Relaxed crystal structures

NiCo2MnO6 (R3), relaxed in r2SCAN+U:
{"group": "R3", "cell": {"a": 4.855, "c": 13.262}, "sites": [["Co", "3a", 0, 0, 0], ["Ni", "3a", 0, 0, 0.2966], ["Mn", "3a", 0, 0, 0.4952], ["Co", "3a", 0, 0, 0.8058], ["O", "9b", 0.0235, 0.671, 0.0707], ["O", "9b", 0.0458, 0.3581, 0.5656]]}

CuNiMn2O6 (R3), relaxed in r2SCAN+U:
{"group": "R3", "cell": {"a": 4.918, "c": 13.684}, "sites": [["Cu", "3a", 0, 0, 0], ["Ni", "3a", 0, 0, 0.2866], ["Mn", "3a", 0, 0, 0.4859], ["Mn", "3a", 0, 0, 0.8002], ["O", "9b", 0.0171, 0.6466, 0.0653], ["O", "9b", 0.0375, 0.3513, 0.554]]}

LiNiMn2O6 (R3), relaxed in r2SCAN+U:
{"group": "R3", "cell": {"a": 4.86, "c": 13.383}, "sites": [["Li", "3a", 0, 0, 0.008], ["Ni", "3a", 0, 0, 0.2952], ["Mn", "3a", 0, 0, 0.4899], ["Mn", "3a", 0, 0, 0.8031], ["O", "9b", 0.0211, 0.6435, 0.0661], ["O", "9b", 0.0245, 0.351, 0.5573]]}

CuNiCr2O6 (R3), relaxed in r2SCAN+U:
{"group": "R3", "cell": {"a": 4.942, "c": 13.499}, "sites": [["Cu", "3a", 0, 0, 0], ["Ni", "3a", 0, 0, 0.2922], ["Cr", "3a", 0, 0, 0.4936], ["Cr", "3a", 0, 0, 0.7991], ["O", "9b", 0.0131, 0.6507, 0.0651], ["O", "9b", 0.0364, 0.3587, 0.557]]}

CuNiV2O6 (P1), relaxed in r2SCAN+U:
{"group": "P1", "cell": {"a": 4.892, "b": 4.973, "c": 5.354, "alpha": 115.9, "beta": 90.91, "gamma": 118.62}, "sites": [["Cu", "1a", 0, 0, 0], ["Ni", "1a", 0.2873, 0.5742, 0.884], ["V", "1a", 0.4999, 0.9999, 0.4997], ["V", "1a", 0.7979, 0.5742, 0.3789], ["O", "1a", 0.0878, 0.7713, 0.1908], ["O", "1a", 0.2019, 0.779, 0.6699], ["O", "1a", 0.446, 0.5171, 0.2096], ["O", "1a", 0.5668, 0.4222, 0.6583], ["O", "1a", 0.7146, 0.1182, 0.2036], ["O", "1a", 0.8783, 0.0698, 0.6845]]}
